Relaxed surfaces of SrBiGaTiO6 (R3)

Miller indices refer to the conventional cell with roughly a = 5.6 Å, c = 13.7 Å. A slab's termination, or an adsorbate's site, needn't be the most stable one. Unless it was free, the lattice is the bulk crystal's, which may come from another functional.

A (11-20) slab (3 Bi, 3 Ga, 18 O, 3 Sr and 3 Ti atoms), relaxed in r2SCAN+U with the first 14 atoms held:
30
Lattice="5.5786 0 0 0.0643 7.8663 0 0 0 23.8742" pbc="T T F"
O 1.46 2.255 9.172
O 4.523 5.843 9.181
O 4.321 2.334 9.336
O 1.782 5.957 9.48
O 0.302 0.11 10.466
Ga 0.11 2.032 10.685
Sr 2.829 3.939 10.685
Ti 5.618 5.893 10.685
Bi 2.57 7.668 10.685
O 0.198 4.056 10.929
O 4.281 6.188 11.945
O 1.702 1.91 11.954
O 1.564 6.267 12.109
O 4.539 2.023 12.253
O 1.276 1.904 6.568
O 4.248 1.905 6.73
O 3.086 4.208 7.47
Ti 2.62 1.88 7.641
Bi 5.301 3.429 7.689
O 2.87 7.739 7.842
Sr 5.502 0.145 7.917
Ga 2.98 5.889 8.093
Ga 2.948 5.946 13.258
Sr 5.52 0.102 13.489
O 3.069 4.18 13.515
Ti 2.69 1.759 13.673
Bi 5.282 3.433 13.713
O 3.01 7.69 13.864
O 1.191 1.953 14.581
O 4.116 2.087 14.797

A (11-20) slab (3 Bi, 3 Ga, 18 O, 3 Sr and 3 Ti atoms), relaxed in r2SCAN+U with the first 8 atoms held:
30
Lattice="5.5786 0 0 0.0643 7.8663 0 0 0 23.8742" pbc="T T F"
O 1.276 1.904 6.572
O 4.248 1.905 6.735
O 3.086 4.208 7.475
Ti 2.62 1.88 7.646
Bi 5.301 3.429 7.693
O 2.87 7.739 7.847
Sr 5.502 0.145 7.922
Ga 2.98 5.889 8.098
O 4.669 5.865 9.021
O 1.671 2.138 9.297
O 4.483 2.308 9.317
O 1.821 5.869 9.549
O 0.297 0.143 10.38
Bi 2.447 0.035 10.56
Ti 0.125 5.833 10.608
Ga 0.2 2.094 10.73
Sr 2.94 3.776 10.766
O 0.291 4.05 10.977
O 4.297 6.223 11.822
O 1.813 1.729 11.973
O 1.451 6.423 12.075
O 4.588 2.069 12.297
Ga 2.923 5.994 13.07
Sr 5.511 0.05 13.411
O 3.055 4.224 13.4
Ti 2.683 1.669 13.755
Bi 5.212 3.475 13.81
O 3.061 7.659 13.893
O 1.135 1.915 14.555
O 4.03 2.17 14.89

A (11-20) slab with H added as an adsorbate (3 Bi, 3 Ga, 1 H, 18 O, 3 Sr and 3 Ti atoms, net moment 1 μB), relaxed in r2SCAN+U with the first 8 atoms held:
31
Lattice="5.5786 0 0 0.0643 7.8663 0 0 0 23.8742" pbc="T T F"
O 1.276 1.904 6.572
O 4.248 1.905 6.735
O 3.086 4.208 7.475
Ti 2.62 1.88 7.646
Bi 5.301 3.429 7.693
O 2.87 7.739 7.847
Sr 5.502 0.145 7.922
Ga 2.98 5.889 8.098
O 4.651 5.837 9.066
O 1.636 2.212 9.249
O 4.477 2.333 9.355
O 1.798 5.836 9.533
O 0.307 0.133 10.347
Bi 2.474 0.038 10.609
Ti 0.142 5.877 10.619
Ga 0.232 2.108 10.708
Sr 2.942 3.838 10.741
O 0.3 4.065 11.101
O 1.784 1.727 11.862
O 4.364 6.261 11.854
O 1.53 6.459 12.087
O 4.594 2.114 12.413
Ga 3.014 6.084 13.144
O 3.078 4.263 13.381
Sr 0.064 0.126 13.454
Ti 2.81 1.942 13.651
Bi 5.437 3.655 13.656
O 3.213 7.72 13.963
O 1.171 2.127 14.45
O 4.21 2.458 15.123
H 3.703 3.029 15.711

A (11-20) slab with H added as an adsorbate (3 Bi, 3 Ga, 1 H, 18 O, 3 Sr and 3 Ti atoms, net moment 1 μB), relaxed in r2SCAN+U with the first 8 atoms held:
31
Lattice="5.5786 0 0 0.0643 7.8663 0 0 0 23.8742" pbc="T T F"
O 1.276 1.904 6.572
O 4.248 1.905 6.735
O 3.086 4.208 7.475
Ti 2.62 1.88 7.646
Bi 5.301 3.429 7.693
O 2.87 7.739 7.847
Sr 5.502 0.145 7.922
Ga 2.98 5.889 8.098
O 4.614 5.866 9.106
O 1.58 2.215 9.23
O 4.451 2.303 9.313
O 1.78 5.867 9.529
O 0.309 0.109 10.425
Ti 0.115 5.881 10.643
Ga 0.212 2.092 10.677
Sr 2.917 3.839 10.654
Bi 2.564 7.816 10.689
O 0.281 4.073 11.047
O 1.809 1.772 11.855
O 4.336 6.193 11.937
O 1.568 6.396 12.122
O 4.633 2.085 12.278
O 3.019 4 13.158
Sr 5.578 0.1 13.328
Ga 2.979 5.977 13.32
Bi 5.308 3.7 13.506
Ti 2.682 1.977 13.589
O 3.084 0.179 13.729
O 1.086 2.109 14.398
O 4.043 2.578 15.005
H 4.58 2.01 15.567

A (11-20) slab with H added as an adsorbate (3 Bi, 3 Ga, 1 H, 18 O, 3 Sr and 3 Ti atoms, net moment 1 μB), relaxed in r2SCAN+U with the first 8 atoms held:
31
Lattice="5.5786 0 0 0.0643 7.8663 0 0 0 23.8742" pbc="T T F"
O 1.276 1.904 6.572
O 4.248 1.905 6.735
O 3.086 4.208 7.475
Ti 2.62 1.88 7.646
Bi 5.301 3.429 7.693
O 2.87 7.739 7.847
Sr 5.502 0.145 7.922
Ga 2.98 5.889 8.098
O 4.649 5.844 9.042
O 1.631 2.165 9.268
O 4.458 2.321 9.332
O 1.786 5.853 9.521
O 0.267 0.126 10.381
Bi 2.44 0.048 10.602
Ti 0.125 5.859 10.604
Ga 0.192 2.114 10.712
Sr 2.915 3.831 10.759
O 0.294 4.05 11.052
O 4.337 6.204 11.842
O 1.735 1.713 11.897
O 1.513 6.422 12.071
O 4.527 2.141 12.373
Ga 2.985 6.08 13.147
Sr 0.015 0.116 13.311
O 3.048 4.253 13.39
Ti 2.722 1.961 13.721
Bi 5.349 3.662 13.655
O 3.204 7.728 13.938
O 1.06 2.085 14.493
O 4.099 2.564 15.136
H 4.707 2.005 15.633

A (11-20) slab with H added as an adsorbate (3 Bi, 3 Ga, 1 H, 18 O, 3 Sr and 3 Ti atoms, net moment 1 μB), relaxed in r2SCAN+U with the first 8 atoms held:
31
Lattice="5.5786 0 0 0.0643 7.8663 0 0 0 23.8742" pbc="T T F"
O 1.276 1.904 6.572
O 4.248 1.905 6.735
O 3.086 4.208 7.475
Ti 2.62 1.88 7.646
Bi 5.301 3.429 7.693
O 2.87 7.739 7.847
Sr 5.502 0.145 7.922
Ga 2.98 5.889 8.098
O 4.661 5.852 9.039
O 1.649 2.106 9.288
O 4.464 2.285 9.276
O 1.832 5.875 9.576
O 0.284 0.101 10.414
Bi 2.444 0.101 10.631
Sr 2.893 3.807 10.585
Ti 0.127 5.823 10.597
Ga 0.093 2.089 10.764
O 0.253 4.033 10.888
O 4.353 6.176 11.876
O 1.604 1.744 12.017
O 4.191 1.81 12.049
O 1.612 6.506 12.206
Ga 3.042 5.834 13.113
Sr 5.55 0.146 13.309
O 2.828 4.039 13.326
Ti 2.949 2.268 13.421
O 3.654 6.809 14.543
O 1.622 1.561 14.668
O 4.289 1.902 14.736
H 3.055 7.426 14.978
Bi 0.305 2.899 15.57
